Relaxed structures: F-43m GaSb(111)B on R-3 ZnGeO3(0001)

4 cells of GaSb(111)B on 3 of ZnGeO3(0001), with [10-1] along [10-10]; the film is strained by −0.5% and −0.5% in the plane and +0.3% along its normal. The learned potential PET-MAD placed the film on the substrate, for up to three pairs of terminations. DFT then relaxed up to 6 Å on each side of the interface, with the rest of the substrate held and the rest of the film rigid, and the same atoms of each slab alone.

The interface (28 Ga, 24 Ge, 72 O, 28 Sb and 24 Zn atoms), relaxed in r2SCAN+rVV10:
176
Lattice="0 8.6005 0 -7.4482 -4.3002 0 0 0 56" pbc="T T F"
Zn -4.964 -0.001 7.522
Zn -7.447 4.299 7.522
Zn -2.481 4.299 7.522
O -5.872 -1.62 7.801
O -3.107 0.025 7.799
O -5.917 1.595 7.798
O -0.952 1.595 7.798
O -3.389 2.681 7.801
O -5.59 4.325 7.799
O -0.625 4.325 7.799
O -3.434 5.895 7.798
O -0.906 6.981 7.801
Ge -2.483 -1.434 8.758
Ge -4.966 2.866 8.758
Ge -0.001 2.866 8.758
Ge -4.966 -2.868 8.916
Ge -2.483 1.432 8.916
Ge 0 5.733 8.916
O -6.582 -2.705 9.908
O -4.015 -1.551 9.91
O -6.782 -0.047 9.91
O -1.817 -0.047 9.91
O -4.099 1.595 9.908
O -6.498 2.75 9.91
O -1.532 2.75 9.91
O -4.3 4.253 9.91
O -1.616 5.896 9.908
Zn -4.965 -0.001 10.73
Zn -2.482 4.299 10.73
Zn 0.001 8.599 10.73
Zn -2.483 -1.433 11.624
Zn -4.965 2.867 11.624
Zn 0 2.867 11.624
O -5.615 -1.367 12.411
O -3.457 0.121 12.411
O -5.824 1.246 12.411
O -0.859 1.246 12.411
O -3.132 2.933 12.411
O -5.94 4.421 12.411
O -0.974 4.421 12.411
O -3.342 5.546 12.411
O -0.65 7.234 12.411
Ge -4.965 -2.867 13.32
Ge -2.483 1.433 13.32
Ge 0 5.734 13.32
Ge -4.965 0 13.617
Ge 0 0 13.617
Ge -2.483 4.3 13.617
O -6.474 -2.988 14.525
O -4.316 -1.5 14.525
O -6.589 0.187 14.525
O -1.624 0.187 14.525
O -3.991 1.313 14.525
O -6.798 2.8 14.525
O -1.833 2.8 14.525
O -4.107 4.487 14.525
O -1.509 5.613 14.525
Zn -2.483 -1.433 15.303
Zn -4.965 2.867 15.303
Zn 0 2.867 15.303
Zn -4.965 -2.867 16.23
Zn -2.483 1.433 16.23
Zn 0 5.734 16.23
O -5.94 -1.313 17.007
O -3.342 -0.187 17.007
O -5.615 1.5 17.007
O -0.65 1.5 17.007
O -3.457 2.988 17.007
O -5.824 4.113 17.007
O -0.859 4.113 17.007
O -3.132 5.8 17.007
O -0.974 7.288 17.007
Ge -4.965 0 17.916
Ge 0 0 17.916
Ge -2.483 4.3 17.916
Ge -2.483 -1.433 18.213
Ge -4.965 2.867 18.213
Ge 0 2.867 18.213
O -6.798 -2.933 19.121
O -4.107 -1.246 19.121
O -6.474 -0.121 19.121
O -1.509 -0.121 19.121
O -4.316 1.367 19.121
O -6.589 3.054 19.121
O -1.624 3.054 19.121
O -3.991 4.179 19.121
O -1.833 5.667 19.121
Zn -4.972 -2.861 19.882
Zn -2.475 1.436 19.881
Zn -0.002 5.726 19.881
Zn -5.004 0.034 20.841
Zn -7.401 4.316 20.842
Zn -2.495 4.25 20.842
O -5.812 -1.595 21.611
O -3.122 0.064 21.586
O -0.96 1.531 21.61
O -5.94 1.583 21.611
O -3.368 2.665 21.614
O -5.592 4.352 21.613
O -0.679 4.364 21.61
O -3.462 5.866 21.586
O -0.867 6.97 21.584
Ge -2.483 -1.434 22.372
Ge -4.967 2.867 22.626
Ge -0.001 2.866 22.605
Ge -4.969 -2.865 22.781
Ge -2.481 1.434 22.781
Ge -0.002 5.73 22.78
O -6.529 -2.664 23.686
O -6.844 -0.021 23.686
O -4.067 1.575 23.713
O -6.535 2.733 23.713
O -1.528 2.684 23.687
O -4.299 4.291 23.715
O -3.99 -1.469 23.762
O -1.762 -0.112 23.761
O -1.699 5.878 23.76
Zn -5.158 0.203 24.582
Zn -2.566 4.03 24.585
Zn -7.181 4.364 24.582
Ga -2.48 7.164 24.994
Sb -5.998 0.666 27.049
Sb -6.374 4.881 27.048
Sb -2.555 3.084 27.059
Sb -2.46 7.16 27.522
Ga -5.091 -1.575 28.047
Ga -1.308 0.928 28.051
Ga -4.988 2.882 28.082
Ga -1.034 4.953 28.059
Sb -4.976 -1.447 30.698
Sb -1.257 0.761 30.7
Sb -4.965 2.885 30.715
Sb -1.205 5.036 30.705
Ga -7.445 -1.415 31.599
Ga -3.721 0.735 31.599
Ga -7.445 2.885 31.599
Ga -3.721 5.035 31.599
Sb -7.445 -1.416 34.245
Sb -3.721 0.734 34.245
Sb -7.445 2.884 34.245
Sb -3.721 5.035 34.245
Ga -6.203 -3.565 35.135
Ga -2.479 -1.415 35.135
Ga -6.203 0.735 35.135
Ga -2.479 2.885 35.135
Sb -6.204 -3.566 37.781
Sb -2.479 -1.416 37.781
Sb -6.204 0.734 37.781
Sb -2.479 2.884 37.781
Ga -4.962 -1.415 38.672
Ga -1.238 0.735 38.672
Ga -4.962 2.885 38.672
Ga -1.238 5.035 38.672
Sb -4.962 -1.416 41.318
Sb -1.238 0.734 41.318
Sb -4.962 2.884 41.318
Sb -1.238 5.035 41.318
Ga -7.445 -1.415 42.209
Ga -3.721 0.735 42.209
Ga -7.445 2.885 42.209
Ga -3.721 5.035 42.209
Sb -0.006 2.898 44.838
Sb -3.711 5.037 44.839
Sb -0.002 7.179 44.839
Sb -3.724 0.738 44.868
Ga -6.205 -3.56 45.691
Ga -2.477 -1.416 45.794
Ga -6.21 0.738 45.794
Ga -2.479 2.892 45.796
Sb -6.204 -3.567 48.373
Ga -4.865 -1.251 48.513
Sb -6.533 0.733 48.466
Ga -1.429 0.73 48.512
Ga -4.864 2.718 48.511
Sb -2.312 3.169 48.465
Sb -2.315 6.896 48.464

The strained slab of F-43m GaSb(111)B alone (28 Ga and 28 Sb atoms), relaxed in r2SCAN+rVV10:
56
Lattice="0 8.6005 0 -7.4482 -4.3002 0 0 0 35.84" pbc="T T F"
Ga -1.258 0.711 6.536
Sb -6.221 0.708 7.473
Sb -6.295 -3.59 7.968
Sb -2.442 -1.346 8.02
Sb -2.457 2.796 7.976
Ga -5.056 -1.289 8.694
Ga -5.067 2.706 8.704
Ga -1.083 5.021 8.693
Ga -1.229 0.748 9.193
Sb -4.977 -1.438 11.402
Sb -4.978 2.871 11.408
Sb -1.261 5.017 11.402
Sb -1.254 0.72 11.71
Ga -3.737 0.72 12.363
Ga -0.013 2.87 12.363
Ga -3.737 5.021 12.363
Ga -0.013 7.171 12.363
Sb -3.737 0.72 15.009
Sb -0.013 2.87 15.009
Sb -3.737 5.02 15.009
Sb -0.013 7.17 15.009
Ga -6.219 -3.58 15.899
Ga -2.495 -1.43 15.899
Ga -6.219 0.72 15.899
Ga -2.495 2.87 15.899
Sb -6.22 -3.581 18.546
Sb -2.495 -1.431 18.546
Sb -6.22 0.72 18.546
Sb -2.495 2.87 18.546
Ga -4.978 -1.43 19.436
Ga -1.254 0.72 19.436
Ga -4.978 2.87 19.436
Ga -1.254 5.021 19.436
Sb -4.978 -1.431 22.082
Sb -1.254 0.719 22.082
Sb -4.978 2.87 22.082
Sb -1.254 5.02 22.082
Ga -3.737 0.72 22.973
Ga -0.013 2.87 22.973
Ga -3.737 5.021 22.973
Ga -0.013 7.171 22.973
Sb -3.74 0.723 25.632
Sb -0.021 2.883 25.602
Sb -3.727 5.022 25.603
Sb -0.018 7.165 25.603
Ga -6.221 -3.575 26.455
Ga -2.493 -1.43 26.559
Ga -6.226 0.723 26.559
Ga -2.495 2.877 26.56
Sb -6.22 -3.582 29.138
Sb -6.549 0.719 29.23
Sb -2.328 3.154 29.23
Sb -2.331 6.881 29.229
Ga -4.881 -1.266 29.278
Ga -1.445 0.715 29.276
Ga -4.88 2.703 29.275

The interface (28 Ga, 24 Ge, 72 O, 28 Sb and 24 Zn atoms), relaxed in r2SCAN+rVV10:
176
Lattice="0 8.6005 0 -7.4482 -4.3002 0 0 0 57.6" pbc="T T F"
Zn -4.964 -0.001 6.508
Zn -7.447 4.299 6.508
Zn -2.481 4.299 6.508
O -5.872 -1.62 6.788
O -3.107 0.025 6.785
O -5.917 1.595 6.785
O -0.952 1.595 6.785
O -3.389 2.681 6.788
O -5.59 4.325 6.785
O -0.625 4.325 6.785
O -3.434 5.895 6.785
O -0.906 6.981 6.788
Ge -2.483 -1.434 7.744
Ge -4.966 2.866 7.744
Ge -0.001 2.866 7.744
Ge -4.966 -2.868 7.902
Ge -2.483 1.432 7.902
Ge 0 5.733 7.902
O -6.582 -2.705 8.895
O -4.015 -1.551 8.896
O -6.782 -0.047 8.896
O -1.817 -0.047 8.896
O -4.099 1.595 8.895
O -6.498 2.75 8.896
O -1.532 2.75 8.896
O -4.3 4.253 8.896
O -1.616 5.896 8.895
Zn -4.965 -0.001 9.716
Zn -2.482 4.299 9.716
Zn 0.001 8.599 9.716
Zn -2.483 -1.433 10.611
Zn -4.965 2.867 10.611
Zn 0 2.867 10.611
O -5.615 -1.367 11.398
O -3.457 0.121 11.398
O -5.824 1.246 11.398
O -0.859 1.246 11.398
O -3.132 2.933 11.398
O -5.94 4.421 11.398
O -0.974 4.421 11.398
O -3.342 5.546 11.398
O -0.65 7.234 11.398
Ge -4.965 -2.867 12.306
Ge -2.483 1.433 12.306
Ge 0 5.734 12.306
Ge -4.965 0 12.604
Ge 0 0 12.604
Ge -2.483 4.3 12.604
O -6.474 -2.988 13.512
O -4.316 -1.5 13.512
O -6.589 0.187 13.512
O -1.624 0.187 13.512
O -3.991 1.313 13.512
O -6.798 2.8 13.512
O -1.833 2.8 13.512
O -4.107 4.487 13.512
O -1.509 5.613 13.512
Zn -2.483 -1.433 14.289
Zn -4.965 2.867 14.289
Zn 0 2.867 14.289
Zn -4.965 -2.867 15.217
Zn -2.483 1.433 15.217
Zn 0 5.734 15.217
O -5.94 -1.313 15.994
O -3.342 -0.187 15.994
O -5.615 1.5 15.994
O -0.65 1.5 15.994
O -3.457 2.988 15.994
O -5.824 4.113 15.994
O -0.859 4.113 15.994
O -3.132 5.8 15.994
O -0.974 7.288 15.994
Ge -4.965 0 16.902
Ge 0 0 16.902
Ge -2.483 4.3 16.902
Ge -2.483 -1.433 17.199
Ge -4.965 2.867 17.199
Ge 0 2.867 17.199
O -6.798 -2.933 18.108
O -4.107 -1.246 18.108
O -6.474 -0.121 18.108
O -1.509 -0.121 18.108
O -4.316 1.367 18.108
O -6.589 3.054 18.108
O -1.624 3.054 18.108
O -3.991 4.179 18.108
O -1.833 5.667 18.108
Zn -2.485 1.425 18.877
Zn -4.957 5.735 18.875
Zn -0.006 5.74 18.875
Zn -7.439 -4.283 19.811
Zn -4.983 0.002 19.812
Zn -2.473 4.286 19.812
O -5.845 -1.607 20.614
O -3.144 0.06 20.567
O -5.909 1.561 20.635
O -0.95 1.57 20.614
O -3.361 2.705 20.635
O -5.625 4.338 20.633
O -0.647 4.342 20.611
O -3.444 5.849 20.566
O -0.856 6.995 20.566
Ge -2.48 7.168 21.539
Ge -7.447 -1.431 21.614
Ge -4.964 2.868 21.642
Ge -4.96 5.727 21.75
Ge -7.444 1.44 21.75
Ge -2.489 1.434 21.75
O -6.534 -2.68 22.735
O -4.001 -1.585 22.658
O -6.821 -0.016 22.74
O -1.853 -0.039 22.66
O -4.059 1.602 22.742
O -6.515 2.718 22.74
O -1.536 2.7 22.736
O -4.318 4.284 22.741
O -1.59 5.927 22.661
Zn -4.961 -0.017 23.132
Zn -0.014 0.01 23.135
Zn -2.467 4.31 23.135
Sb -5.081 -1.381 25.714
Sb -1.109 0.85 25.706
Sb -1.219 4.886 25.699
Ga -0.605 7.153 26.849
Ga -7.425 -1.398 26.94
Ga -3.37 0.23 26.858
Ga -3.429 5.59 26.883
Sb -3.681 0.79 29.439
Sb -7.403 2.857 29.431
Sb -7.436 -1.393 29.534
Sb -3.761 5.045 29.456
Ga -2.459 -1.402 30.33
Ga -6.234 -3.56 30.356
Ga -6.156 0.731 30.356
Ga -2.463 2.936 30.359
Sb -6.183 -3.539 33.005
Sb -2.459 -1.389 33.005
Sb -6.183 0.761 33.005
Sb -2.459 2.911 33.005
Ga -4.941 -1.388 33.895
Ga -1.217 0.762 33.895
Ga -4.941 2.912 33.895
Ga -1.217 5.062 33.895
Sb -4.941 -1.389 36.541
Sb -1.217 0.761 36.541
Sb -4.941 2.911 36.541
Sb -1.217 5.061 36.541
Ga -7.424 -1.388 37.432
Ga -3.7 0.762 37.432
Ga -7.424 2.912 37.432
Ga -3.7 5.062 37.432
Sb -7.424 -1.389 40.078
Sb -3.7 0.761 40.078
Sb -7.424 2.911 40.078
Sb -3.7 5.061 40.078
Ga -6.183 -3.538 40.968
Ga -2.458 -1.388 40.968
Ga -6.183 0.762 40.968
Ga -2.458 2.912 40.968
Sb -6.183 -3.539 43.615
Sb -2.459 -1.389 43.615
Sb -6.183 0.761 43.615
Sb -2.459 2.911 43.615
Ga -4.939 -1.384 44.482
Ga -1.221 0.762 44.485
Ga -4.939 2.907 44.49
Ga -1.216 5.062 44.483
Sb -4.872 -1.259 47.186
Sb -1.373 0.765 47.193
Sb -4.865 2.769 47.196
Sb -1.221 5.064 47.224
Ga -7.385 -1.456 47.73
Ga -7.383 2.984 47.727
Ga -3.786 5.06 47.706
Ga -3.697 0.749 48.558
Sb -3.727 0.706 51.025

The strained slab of F-43m GaSb(111)B alone (28 Ga and 28 Sb atoms), relaxed in r2SCAN+rVV10:
56
Lattice="0 8.6005 0 -7.4482 -4.3002 0 0 0 40.32" pbc="T T F"
Sb -5.043 -1.418 7.505
Sb -1.168 0.838 7.502
Sb -1.188 4.952 7.504
Ga -7.425 -1.4 8.711
Ga -3.408 0.23 8.709
Ga -3.406 5.564 8.723
Ga -0.579 7.192 8.708
Sb -7.426 -1.401 11.328
Sb -3.719 0.778 11.292
Sb -7.393 2.898 11.29
Sb -3.72 5.021 11.302
Ga -6.197 -3.534 12.193
Ga -2.459 -1.399 12.163
Ga -6.194 0.733 12.192
Ga -2.441 2.899 12.193
Sb -6.186 -3.55 14.843
Sb -2.461 -1.4 14.843
Sb -6.186 0.75 14.843
Sb -2.461 2.9 14.843
Ga -4.944 -1.399 15.733
Ga -1.22 0.751 15.733
Ga -4.944 2.901 15.733
Ga -1.22 5.051 15.733
Sb -4.944 -1.4 18.379
Sb -1.22 0.75 18.379
Sb -4.944 2.9 18.379
Sb -1.22 5.051 18.379
Ga -7.427 -1.399 19.27
Ga -3.703 0.751 19.27
Ga -7.427 2.901 19.27
Ga -3.703 5.051 19.27
Sb -7.427 -1.4 21.916
Sb -3.703 0.75 21.916
Sb -7.427 2.9 21.916
Sb -3.703 5.051 21.916
Ga -6.185 -3.549 22.806
Ga -2.461 -1.399 22.806
Ga -6.185 0.751 22.806
Ga -2.461 2.901 22.806
Sb -6.186 -3.55 25.453
Sb -2.461 -1.4 25.453
Sb -6.186 0.75 25.453
Sb -2.461 2.9 25.453
Ga -4.942 -1.395 26.32
Ga -1.224 0.751 26.323
Ga -4.942 2.896 26.328
Ga -1.219 5.051 26.321
Sb -4.875 -1.27 29.024
Sb -1.375 0.754 29.031
Sb -4.868 2.758 29.034
Sb -1.224 5.053 29.062
Ga -3.789 5.049 29.544
Ga -7.388 -1.467 29.568
Ga -7.386 2.974 29.565
Ga -3.7 0.738 30.396
Sb -3.73 0.696 32.863
